Relaxed surfaces of MgTl2B4O10 (P21/c)

Miller indices refer to the conventional cell with roughly a = 4.5 Å, b = 7.2 Å, c = 9.4 Å, beta = 90.5°. A slab's termination, or an adsorbate's site, needn't be the most stable one. Unless it was free, the lattice is the bulk crystal's, which may come from another functional.

A (100) slab (24 B, 6 Mg, 60 O and 12 Tl atoms), relaxed in r2SCAN:
102
Lattice="7.3355 0 0 0 9.3114 0 0 0 29.4328" pbc="T T F"
O 6.094 2.58 7.334
O 4.909 7.236 7.334
O 5.878 0.189 7.404
O 5.126 4.845 7.404
B 6.398 1.365 7.859
B 4.605 6.021 7.859
B 5.622 3.683 8.114
B 5.381 8.339 8.114
O 6.819 4.243 8.945
O 4.184 8.899 8.945
O 7.202 1.288 9.033
O 3.801 5.944 9.033
O 4.565 3.216 9.062
O 6.439 7.872 9.062
Tl 4.304 1.39 10.081
Tl 6.7 6.046 10.081
Tl 0.612 2.955 10.276
Mg 3.746 4.448 10.264
Tl 3.056 7.611 10.276
Mg 7.257 9.104 10.264
O 2.874 2.932 11.159
O 0.794 7.588 11.159
O 2.783 0.221 11.266
O 0.885 4.876 11.266
O 5.804 0.123 11.732
O 0.613 1.09 11.682
O 6.081 2.522 11.733
O 5.2 4.779 11.732
O 3.055 5.746 11.682
O 4.922 7.178 11.733
B 1.876 0.575 12.326
B 6.598 1.262 12.32
B 1.792 5.231 12.326
B 4.405 5.918 12.32
B 2.9 2.909 12.59
B 5.567 3.61 12.585
B 0.768 7.565 12.59
B 5.437 8.266 12.585
O 2.368 1.664 13.19
O 4.291 3.056 13.218
O 2.148 4.065 13.186
O 1.3 6.319 13.19
O 6.712 7.711 13.218
O 1.52 8.721 13.186
O 6.487 4 13.617
O 4.517 8.656 13.617
O 6.647 1.235 13.742
O 4.356 5.891 13.742
Tl 4.361 1.209 14.719
Tl 0.694 2.776 14.714
Mg 3.668 4.32 14.716
Tl 6.642 5.864 14.719
Tl 2.974 7.432 14.714
Mg 0 8.976 14.716
O 2.979 2.75 15.691
O 0.689 7.405 15.691
O 0.849 4.64 15.816
O 2.819 9.296 15.816
O 0.624 0.929 16.215
O 6.036 2.321 16.243
O 5.188 4.576 16.247
O 3.044 5.585 16.215
O 4.968 6.977 16.243
O 5.816 9.231 16.247
B 1.899 0.375 16.848
B 6.568 1.076 16.843
B 1.769 5.03 16.848
B 4.436 5.731 16.843
B 2.93 2.723 17.113
B 5.544 3.41 17.107
B 0.738 7.379 17.113
B 5.459 8.065 17.107
O 2.414 1.463 17.7
O 2.136 3.862 17.701
O 1.254 6.119 17.7
O 1.532 8.517 17.701
O 4.281 2.895 17.751
O 6.723 7.551 17.751
O 6.45 3.764 18.167
O 4.553 8.42 18.167
O 6.541 1.053 18.274
O 4.462 5.708 18.274
Tl 4.28 1.029 19.157
Mg 3.589 4.192 19.169
Tl 6.723 5.685 19.157
Mg 0.078 8.848 19.169
Tl 0.636 2.595 19.352
Tl 3.032 7.25 19.352
O 0.897 0.769 20.371
O 3.535 2.696 20.4
O 2.771 5.424 20.371
O 0.133 7.352 20.4
O 0.516 4.397 20.488
O 3.151 9.053 20.488
B 1.954 0.302 21.319
B 1.714 4.958 21.319
B 2.73 2.62 21.574
B 0.937 7.275 21.574
O 2.21 3.796 22.029
O 1.458 8.452 22.029
O 2.426 1.405 22.098
O 1.241 6.06 22.098

A (10-2) slab (32 B, 8 Mg, 80 O and 16 Tl atoms), relaxed in r2SCAN:
136
Lattice="7.3355 0 0 0 12.747 0 0 0 27.2803" pbc="T T F"
O 3.307 2.944 7.148
O 0.361 9.318 7.148
O 6.609 5.472 7.353
O 4.395 11.846 7.353
Tl 4.269 1.194 7.732
Tl 6.734 7.567 7.732
O 6.228 3.155 7.885
O 2.246 4.946 7.947
O 4.775 9.528 7.885
O 1.422 11.319 7.947
B 5.849 4.501 7.982
B 5.154 10.875 7.982
B 2.722 3.68 8.134
B 0.946 10.053 8.134
Mg 3.529 6.325 8.664
Mg 0.139 12.699 8.664
O 0.692 1.837 8.797
O 4.802 4.867 8.758
O 2.976 8.21 8.797
O 6.202 11.241 8.758
B 6.764 2.516 9.09
B 4.239 8.89 9.09
O 2.775 0.822 9.277
O 0.893 7.196 9.277
O 5.847 1.339 9.509
O 2.521 3.191 9.469
O 5.156 7.713 9.509
O 1.147 9.565 9.469
B 1.882 1.879 9.679
B 1.786 8.252 9.679
Tl 0.911 5.139 9.789
Tl 2.757 11.512 9.789
O 6.864 3.497 10.154
O 4.14 9.871 10.154
O 3.047 5.931 10.548
O 0.62 12.305 10.548
Tl 4.442 4.213 10.891
Tl 6.561 10.586 10.891
B 5.432 1.096 10.957
B 5.571 7.47 10.957
O 1.51 1.742 11.127
O 6.116 6.105 11.129
O 2.157 8.115 11.127
O 4.887 12.479 11.129
O 4.525 2.123 11.378
O 6.479 8.496 11.378
B 0.68 0.56 11.557
B 2.988 6.933 11.557
O 6.668 1.17 11.851
O 4.335 7.543 11.851
Mg 0.005 3.085 12.014
Mg 3.663 9.458 12.014
O 0.674 5.02 12.122
O 2.994 11.394 12.122
B 6.656 5.629 12.423
B 4.348 12.002 12.423
O 2.828 4.078 12.542
O 0.84 10.451 12.542
O 1.221 0.086 12.856
O 5.843 4.416 12.852
O 2.447 6.459 12.856
O 5.161 10.789 12.852
Tl 2.966 1.993 13.028
B 1.919 5.086 13.002
Tl 0.702 8.367 13.028
B 1.748 11.459 13.002
O 4.29 0.242 13.45
O 6.714 6.615 13.45
O 0.622 2.67 13.83
O 3.046 9.044 13.83
Tl 6.634 0.919 14.253
B 5.416 4.199 14.278
Tl 4.37 7.292 14.253
B 5.587 10.573 14.278
O 4.888 2.826 14.425
O 1.493 4.87 14.428
O 6.115 9.2 14.425
O 2.175 11.243 14.428
O 4.507 5.207 14.738
O 6.496 11.581 14.738
B 0.68 3.657 14.857
B 2.988 10.03 14.857
O 6.662 4.265 15.158
O 4.341 10.639 15.158
Mg 7.331 6.201 15.267
Mg 3.672 12.574 15.267
O 3 1.742 15.429
O 0.667 8.116 15.429
B 4.348 2.352 15.724
B 6.656 8.726 15.724
O 0.857 0.789 15.903
O 2.811 7.163 15.903
O 5.178 1.17 16.153
O 1.219 3.18 16.151
O 5.825 7.544 16.153
O 2.448 9.553 16.151
B 1.764 1.816 16.323
B 1.904 8.189 16.323
Tl 2.893 5.073 16.39
Tl 0.775 11.446 16.39
O 4.288 3.354 16.732
O 6.715 9.728 16.732
O 0.472 5.788 17.126
O 3.196 12.162 17.126
Tl 6.425 4.147 17.492
Tl 4.578 10.52 17.492
B 5.55 1.033 17.601
B 5.454 7.406 17.601
O 2.179 1.573 17.772
O 4.815 6.094 17.811
O 1.488 7.946 17.772
O 6.189 12.468 17.811
O 6.443 2.09 18.003
O 4.561 8.463 18.003
B 3.096 0.396 18.19
B 0.572 6.769 18.19
O 4.36 1.075 18.484
O 2.534 4.418 18.523
O 6.644 7.449 18.484
O 1.134 10.792 18.523
Mg 3.806 2.96 18.616
Mg 7.197 9.334 18.616
B 4.614 5.606 19.146
B 6.389 11.979 19.146
O 5.09 4.34 19.334
B 1.486 4.784 19.298
O 5.914 10.713 19.334
B 2.181 11.158 19.298
O 1.108 6.131 19.395
O 2.56 12.504 19.395
Tl 0.601 1.718 19.548
Tl 3.067 8.092 19.548
O 0.727 3.813 19.927
O 2.941 10.186 19.927
O 4.028 6.341 20.132
O 6.975 12.715 20.132

A (102) slab (32 B, 8 Mg, 80 O and 16 Tl atoms), relaxed in r2SCAN:
136
Lattice="7.3355 0 0 0 13.2279 0 0 0 26.5828" pbc="T T F"
O 3.132 3.19 7.227
O 0.535 9.804 7.227
O 2.358 0.932 7.304
O 1.31 7.546 7.304
O 6.545 0.391 7.443
O 4.459 7.005 7.443
Tl 2.821 5.736 7.592
Tl 0.847 12.35 7.592
B 2.212 2.198 7.676
B 1.456 8.812 7.676
B 4.269 3.075 8.041
B 6.734 9.689 8.041
O 0.819 4.918 8.066
O 2.849 11.532 8.066
Mg 3.921 0.001 8.248
Mg 7.082 6.615 8.248
O 4.895 4.244 8.31
O 6.109 10.858 8.31
O 4.514 1.895 8.674
O 1.379 2.62 8.718
O 6.489 8.509 8.674
O 2.289 9.234 8.718
B 0.808 3.97 9.123
B 2.86 10.584 9.123
Tl 6.696 1.248 9.452
Tl 4.308 7.862 9.452
B 5.481 4.42 9.633
B 5.523 11.034 9.633
O 6.766 3.582 9.658
O 2.928 6.177 9.74
O 4.238 10.196 9.658
O 0.74 12.791 9.74
O 5.863 5.835 9.778
O 5.14 12.449 9.778
O 3.036 0.093 10.361
O 1.507 4.401 10.397
O 0.632 6.707 10.361
O 2.161 11.015 10.397
B 1.886 5.845 10.611
B 1.782 12.459 10.611
O 4.596 3.944 10.694
O 6.407 10.558 10.694
Tl 3.004 2.34 10.778
Tl 0.664 8.954 10.778
B 6.617 6.333 10.962
B 4.386 12.947 10.962
O 4.975 1.031 11.393
O 0.727 1.74 11.366
O 6.028 7.645 11.393
O 2.941 8.354 11.366
Mg 0.002 3.545 11.655
Mg 3.666 10.159 11.655
O 6.68 5.37 12.003
O 2.268 6.083 12.032
O 4.323 11.984 12.003
O 1.4 12.697 12.032
B 0.756 0.772 12.405
B 2.911 7.386 12.405
B 5.464 1.243 12.78
O 2.842 3.073 12.81
Tl 4.386 4.694 12.761
B 5.539 7.857 12.78
O 0.826 9.687 12.81
Tl 6.617 11.308 12.761
O 6.711 0.384 12.926
O 5.871 2.663 12.947
O 4.292 6.998 12.926
O 5.133 9.277 12.947
O 1.465 1.262 13.636
O 2.203 7.876 13.636
O 0.624 3.54 13.657
O 3.043 10.154 13.657
O 4.494 0.852 13.773
B 1.872 2.682 13.803
Tl 0.719 5.844 13.822
O 6.509 7.466 13.773
B 1.796 9.296 13.803
Tl 2.949 12.458 13.822
B 6.579 3.153 14.178
B 4.424 9.767 14.178
O 5.936 4.456 14.551
O 3.012 5.169 14.58
O 5.067 11.07 14.551
O 0.656 11.783 14.58
Mg 7.334 0.38 14.928
Mg 3.67 6.994 14.928
O 6.608 2.185 15.217
O 2.36 2.894 15.19
O 4.395 8.799 15.217
O 1.307 9.508 15.19
B 2.949 4.206 15.621
B 0.719 10.82 15.621
Tl 4.331 1.584 15.805
Tl 6.672 8.198 15.805
O 0.928 6.595 15.889
O 2.74 13.209 15.889
B 5.554 4.694 15.972
B 5.449 11.308 15.972
O 4.3 3.832 16.221
O 5.175 6.138 16.185
O 6.704 10.446 16.221
O 5.828 12.752 16.185
O 6.596 4.362 16.843
O 2.195 4.704 16.804
O 4.408 10.976 16.843
O 1.472 11.318 16.804
O 0.57 0.343 16.925
O 3.098 6.957 16.925
B 1.813 6.119 16.95
B 1.855 12.733 16.95
Tl 0.64 2.677 17.131
Tl 3.028 9.29 17.131
B 4.476 6.568 17.46
B 6.527 13.182 17.46
O 5.956 1.305 17.865
O 2.822 2.03 17.908
O 5.047 7.919 17.865
O 0.846 8.644 17.908
Mg 3.414 3.924 18.335
O 1.227 6.295 18.272
Mg 0.253 10.538 18.335
O 2.441 12.909 18.272
B 3.066 0.85 18.542
O 4.487 5.621 18.516
B 0.601 7.464 18.542
O 6.517 12.235 18.516
B 5.124 1.727 18.907
B 5.879 8.341 18.907
Tl 6.488 4.802 18.99
Tl 4.515 11.416 18.99
O 0.791 3.534 19.14
O 2.877 10.148 19.14
O 4.978 2.993 19.279
O 6.026 9.607 19.279
O 4.203 0.735 19.356
O 6.8 7.349 19.356

A (011) slab (16 B, 4 Mg, 40 O and 8 Tl atoms), relaxed in r2SCAN:
68
Lattice="4.5285 0 0 0.3448 11.8487 0 0 0 26.3089" pbc="T T F"
O 1.507 9.033 7.259
Tl 1.174 10.966 7.687
O 3.246 7.529 7.76
O 1.026 1.067 8.115
B 2.388 8.529 8.328
O 0.873 4.23 8.701
O 2.666 2.58 8.908
Tl 4.459 6.272 8.896
O 3.097 9.694 8.985
B 2.119 3.848 9.069
B 1.906 1.297 9.248
O 1.483 7.89 9.417
O 2.765 0.178 9.647
O 2.943 4.674 9.862
O 1.096 10.709 9.983
B 2.517 10.686 10.008
Mg 4.289 3.134 10.067
Mg 4.524 9.127 10.319
O 1.138 1.722 10.489
B 2.035 7.477 10.76
O 3.459 7.503 10.798
O 1.427 6.17 11.071
B 2.224 5.005 11.339
O 3.048 10.235 11.326
Tl 4.223 0.263 11.624
O 3.27 2.372 11.619
O 1.343 3.836 11.554
B 1.859 2.418 11.668
O 1.392 8.458 11.704
O 3.261 5.178 12.274
B 2.107 9.642 12.343
Tl 4.367 7.124 12.847
O 1.131 10.574 12.791
O 1.246 1.808 12.876
O 2.938 9.05 13.433
O 3.053 0.284 13.518
Tl 4.345 3.735 13.462
B 2.077 1.216 13.966
O 0.923 5.68 14.034
O 2.791 2.4 14.605
B 2.325 8.441 14.641
O 0.914 8.486 14.69
Tl 4.489 10.596 14.685
O 2.841 7.023 14.755
O 1.136 0.623 14.983
B 1.96 5.853 14.97
O 2.757 4.688 15.237
O 0.725 3.356 15.511
B 2.148 3.381 15.549
O 3.045 9.137 15.82
Mg 4.188 1.731 15.99
Mg 4.423 7.724 16.242
O 3.088 0.149 16.325
B 1.667 0.173 16.301
O 1.24 6.185 16.447
O 1.419 10.681 16.662
O 2.701 2.968 16.892
B 2.278 9.562 17.061
B 2.065 7.01 17.239
O 1.086 1.164 17.324
Tl 4.254 4.586 17.412
O 1.517 8.278 17.401
O 3.311 6.628 17.608
B 1.796 2.329 17.981
O 3.158 9.791 18.194
O 0.938 3.33 18.549
Tl 3.355 11.742 18.622
O 2.677 1.825 19.05
